Relaxed structures: Pnnm RuP2(010) on C2/c Ba2ZnO3(010)

5 cells of RuP2(010) on 1 of Ba2ZnO3(010), with [101] along [100]; the film is strained by +1.3% and −2.6% in the plane and +0.1% along its normal. The learned potential PET-MAD placed the film on the substrate, for up to three pairs of terminations. DFT then relaxed up to 6 Å on each side of the interface, with the rest of the substrate held and the rest of the film rigid, and the same atoms of each slab alone.

The interface (32 Ba, 48 O, 80 P, 40 Ru and 16 Zn atoms), relaxed in r2SCAN+rVV10:
216
Lattice="5.8028 0 0 0.759 12.5339 0 0 0 60.48" pbc="T T F"
Ba 2.134 10.672 7.049
Ba 4.804 8.129 7.051
O 1.474 7.99 7.369
O 5.465 10.808 7.369
Ba 4.388 0.98 8.008
Ba 1.785 5.284 8.009
O 1.618 0.32 8.213
O 4.557 5.946 8.213
O 5.987 3.131 8.449
O 3.471 9.397 9.175
Zn 1.495 1.993 9.262
O 3.088 3.132 9.293
Zn 4.681 4.274 9.26
Zn 1.825 8.302 9.273
Zn 5.116 10.499 9.274
O 1.907 6.648 10.32
O 5.025 12.152 10.322
O 0.571 9.403 10.385
Ba 4.738 7.176 10.513
Ba 2.203 11.625 10.513
O 1.235 1.633 11.241
O 4.941 4.633 11.24
Ba 4.396 1.945 11.567
Ba 1.786 4.323 11.568
Ba 1.842 8.181 12.632
Ba 5.099 10.62 12.632
O 4.442 7.933 13.019
O 2.5 10.868 13.019
O 4.507 0.431 13.839
Ba 1.459 0.943 13.781
Ba 4.723 5.324 13.781
O 1.676 5.836 13.839
O 3.091 3.134 13.881
Zn 4.733 8.314 14.935
O 0.569 9.4 14.925
Zn 2.209 10.487 14.935
Zn 4.353 2.047 14.98
O 0.19 3.134 14.99
Zn 1.829 4.22 14.98
O 3.471 9.4 16.034
O 4.886 6.698 16.076
Ba 1.839 7.21 16.134
Ba 5.103 11.591 16.134
O 2.055 12.103 16.076
O 4.062 1.666 16.896
O 2.12 4.601 16.896
Ba 1.462 1.914 17.283
Ba 4.72 4.353 17.283
Ba 4.743 8.181 18.296
Ba 2.198 10.62 18.296
O 1.54 7.933 18.683
O 5.401 10.868 18.683
Ba 4.361 0.943 19.445
Ba 1.822 5.324 19.445
O 1.605 0.431 19.503
O 0.19 3.134 19.545
O 4.577 5.836 19.503
Zn 1.452 2.047 20.644
Zn 4.731 4.22 20.644
Zn 1.831 8.314 20.599
O 3.471 9.4 20.589
Zn 5.11 10.487 20.599
O 3.091 3.134 20.654
O 1.985 6.698 21.74
O 0.569 9.4 21.698
O 4.957 12.103 21.74
Ba 4.74 7.21 21.798
Ba 2.201 11.591 21.798
O 1.161 1.666 22.56
O 5.022 4.601 22.56
Ba 4.364 1.914 22.947
Ba 1.818 4.353 22.947
Ba 1.88 8.202 24.013
Ba 5.083 10.614 24.045
O 4.585 7.912 24.347
O 2.41 10.907 24.334
Ba 1.458 0.921 25.077
Ba 4.73 5.343 25.096
O 3.088 3.115 25.151
O 1.782 5.91 25.218
O 4.452 0.394 25.271
Zn 1.844 4.244 26.235
Zn 4.354 2.064 26.303
Zn 4.849 8.253 26.309
O 0.637 9.376 26.29
Zn 2.198 10.549 26.301
O 5.985 3.177 26.359
O 3.545 9.431 27.065
O 4.903 6.621 27.374
O 2.07 12.173 27.352
Ba 1.967 7.212 27.643
Ba 5.138 11.61 27.686
O 2.246 4.585 28.086
O 4.066 1.762 28.21
Ba 1.539 1.939 28.46
Ba 4.639 4.437 28.622
P 5.823 1.17 31.323
P 1.319 3.694 31.325
P 2.642 6.222 31.277
P 3.939 8.696 31.254
P 5.262 11.215 31.284
Ru 3.66 0.726 32.193
Ru 4.966 3.226 32.211
Ru 0.487 5.739 32.192
Ru 1.781 8.254 32.202
Ru 3.107 10.748 32.189
P 1.433 0.336 32.823
P 2.741 2.846 32.819
P 4.054 5.363 32.798
P 5.351 7.872 32.792
P 0.873 10.376 32.801
P 4.319 0.344 34.278
P 5.631 2.852 34.29
P 1.14 5.357 34.278
P 2.448 7.869 34.276
P 3.765 10.37 34.268
Ru 0.697 0.758 35.028
Ru 2.008 3.267 35.028
Ru 3.317 5.777 35.02
Ru 4.629 8.282 35.02
Ru 5.94 10.791 35.019
P 2.869 1.186 35.77
P 4.179 3.696 35.773
P 5.49 6.202 35.766
P 0.998 8.708 35.769
P 2.313 11.209 35.766
P 5.783 1.177 37.218
P 1.292 3.684 37.218
P 2.604 6.19 37.218
P 3.917 8.697 37.218
P 5.229 11.204 37.218
Ru 3.602 0.757 37.966
Ru 4.914 3.264 37.966
Ru 0.423 5.771 37.966
Ru 1.736 8.278 37.966
Ru 3.048 10.785 37.966
P 1.42 0.35 38.714
P 2.732 2.857 38.714
P 4.045 5.363 38.714
P 5.357 7.87 38.714
P 0.867 10.377 38.714
P 4.323 0.353 40.165
P 5.635 2.86 40.165
P 1.145 5.366 40.165
P 2.457 7.873 40.165
P 3.769 10.38 40.165
Ru 0.7 0.761 40.914
Ru 2.012 3.268 40.914
Ru 3.325 5.774 40.914
Ru 4.637 8.281 40.914
Ru 5.949 10.788 40.914
P 2.881 1.176 41.66
P 4.194 3.682 41.66
P 5.506 6.189 41.66
P 1.015 8.696 41.66
P 2.328 11.203 41.66
P 5.783 1.177 43.114
P 1.292 3.684 43.114
P 2.604 6.19 43.114
P 3.917 8.697 43.114
P 5.229 11.204 43.114
Ru 3.602 0.757 43.861
Ru 4.914 3.264 43.861
Ru 0.423 5.771 43.861
Ru 1.736 8.278 43.861
Ru 3.048 10.785 43.861
P 1.42 0.35 44.61
P 2.732 2.857 44.61
P 4.045 5.363 44.61
P 5.357 7.87 44.61
P 0.867 10.377 44.61
P 4.323 0.353 46.061
P 5.635 2.86 46.061
P 1.145 5.366 46.061
P 2.457 7.873 46.061
P 3.769 10.38 46.061
Ru 0.7 0.761 46.81
Ru 2.012 3.268 46.81
Ru 3.325 5.774 46.81
Ru 4.637 8.281 46.81
Ru 5.949 10.788 46.81
P 2.881 1.176 47.556
P 4.194 3.682 47.556
P 5.506 6.189 47.556
P 1.015 8.696 47.556
P 2.328 11.203 47.556
P 5.779 1.187 49.015
P 1.288 3.694 49.015
P 2.601 6.201 49.015
P 3.913 8.707 49.015
P 5.226 11.214 49.015
Ru 3.608 0.759 49.738
Ru 4.92 3.266 49.738
Ru 0.429 5.773 49.738
Ru 1.742 8.28 49.738
Ru 3.054 10.786 49.738
P 1.433 0.349 50.502
P 2.745 2.856 50.502
P 4.058 5.363 50.502
P 5.37 7.869 50.502
P 0.88 10.376 50.502
P 4.349 0.338 51.949
P 5.661 2.845 51.949
P 1.171 5.351 51.949
P 2.483 7.858 51.949
P 3.795 10.365 51.949
Ru 0.742 0.742 52.595
Ru 2.054 3.248 52.595
Ru 3.366 5.755 52.595
Ru 4.679 8.262 52.595
Ru 5.991 10.769 52.595
P 2.925 1.185 53.422
P 4.237 3.692 53.422
P 5.549 6.199 53.422
P 1.059 8.706 53.422
P 2.371 11.213 53.422

The strained slab of Pnnm RuP2(010) alone (80 P and 40 Ru atoms), relaxed in r2SCAN+rVV10:
120
Lattice="5.8028 0 0 0.759 12.5339 0 0 0 35.84" pbc="T T F"
P 5.831 1.188 6.818
P 1.34 3.694 6.818
P 2.652 6.201 6.819
P 3.965 8.708 6.818
P 5.277 11.215 6.819
Ru 3.67 0.725 7.737
Ru 4.983 3.232 7.737
Ru 0.492 5.739 7.737
Ru 1.804 8.246 7.737
Ru 3.117 10.752 7.737
P 1.433 0.35 8.334
P 2.746 2.857 8.334
P 4.058 5.364 8.334
P 5.371 7.871 8.334
P 0.88 10.377 8.334
P 4.333 0.346 9.804
P 5.646 2.853 9.805
P 1.155 5.36 9.804
P 2.467 7.867 9.804
P 3.78 10.373 9.804
Ru 0.709 0.762 10.561
Ru 2.021 3.269 10.561
Ru 3.334 5.776 10.561
Ru 4.646 8.283 10.561
Ru 5.958 10.79 10.561
P 2.881 1.188 11.298
P 4.194 3.695 11.298
P 5.506 6.202 11.298
P 1.015 8.709 11.298
P 2.328 11.215 11.298
P 5.797 1.179 12.751
P 1.307 3.685 12.751
P 2.619 6.192 12.751
P 3.931 8.699 12.751
P 5.244 11.206 12.751
Ru 3.616 0.759 13.498
Ru 4.928 3.266 13.498
Ru 0.438 5.773 13.498
Ru 1.75 8.28 13.498
Ru 3.062 10.786 13.498
P 1.434 0.352 14.247
P 2.747 2.858 14.247
P 4.059 5.365 14.247
P 5.371 7.872 14.247
P 0.881 10.379 14.247
P 4.337 0.355 15.697
P 5.649 2.861 15.697
P 1.159 5.368 15.697
P 2.471 7.875 15.697
P 3.784 10.382 15.697
Ru 0.714 0.763 16.447
Ru 2.026 3.269 16.447
Ru 3.339 5.776 16.447
Ru 4.651 8.283 16.447
Ru 5.964 10.79 16.447
P 2.896 1.177 17.193
P 4.208 3.684 17.193
P 5.52 6.191 17.193
P 1.03 8.698 17.193
P 2.342 11.205 17.193
P 5.797 1.179 18.647
P 1.307 3.685 18.647
P 2.619 6.192 18.647
P 3.931 8.699 18.647
P 5.244 11.206 18.647
Ru 3.616 0.759 19.394
Ru 4.928 3.266 19.394
Ru 0.438 5.773 19.394
Ru 1.75 8.28 19.394
Ru 3.062 10.786 19.394
P 1.434 0.352 20.143
P 2.747 2.858 20.143
P 4.059 5.365 20.143
P 5.371 7.872 20.143
P 0.881 10.379 20.143
P 4.337 0.355 21.593
P 5.649 2.861 21.593
P 1.159 5.368 21.593
P 2.471 7.875 21.593
P 3.784 10.382 21.593
Ru 0.714 0.763 22.343
Ru 2.026 3.269 22.343
Ru 3.339 5.776 22.343
Ru 4.651 8.283 22.343
Ru 5.964 10.79 22.343
P 2.896 1.177 23.089
P 4.208 3.684 23.089
P 5.52 6.191 23.089
P 1.03 8.698 23.089
P 2.342 11.205 23.089
P 5.793 1.189 24.547
P 1.303 3.696 24.547
P 2.615 6.203 24.547
P 3.927 8.709 24.547
P 5.24 11.216 24.547
Ru 3.622 0.761 25.27
Ru 4.934 3.268 25.27
Ru 0.444 5.775 25.27
Ru 1.756 8.281 25.27
Ru 3.068 10.788 25.27
P 1.447 0.351 26.035
P 2.76 2.858 26.035
P 4.072 5.365 26.035
P 5.385 7.871 26.035
P 0.894 10.378 26.035
P 4.363 0.34 27.481
P 5.675 2.846 27.481
P 1.185 5.353 27.481
P 2.497 7.86 27.481
P 3.81 10.367 27.481
Ru 0.756 0.743 28.128
Ru 2.068 3.25 28.128
Ru 3.381 5.757 28.128
Ru 4.693 8.264 28.128
Ru 6.005 10.77 28.128
P 2.939 1.187 28.954
P 4.251 3.694 28.954
P 5.563 6.201 28.954
P 1.073 8.707 28.954
P 2.385 11.214 28.954
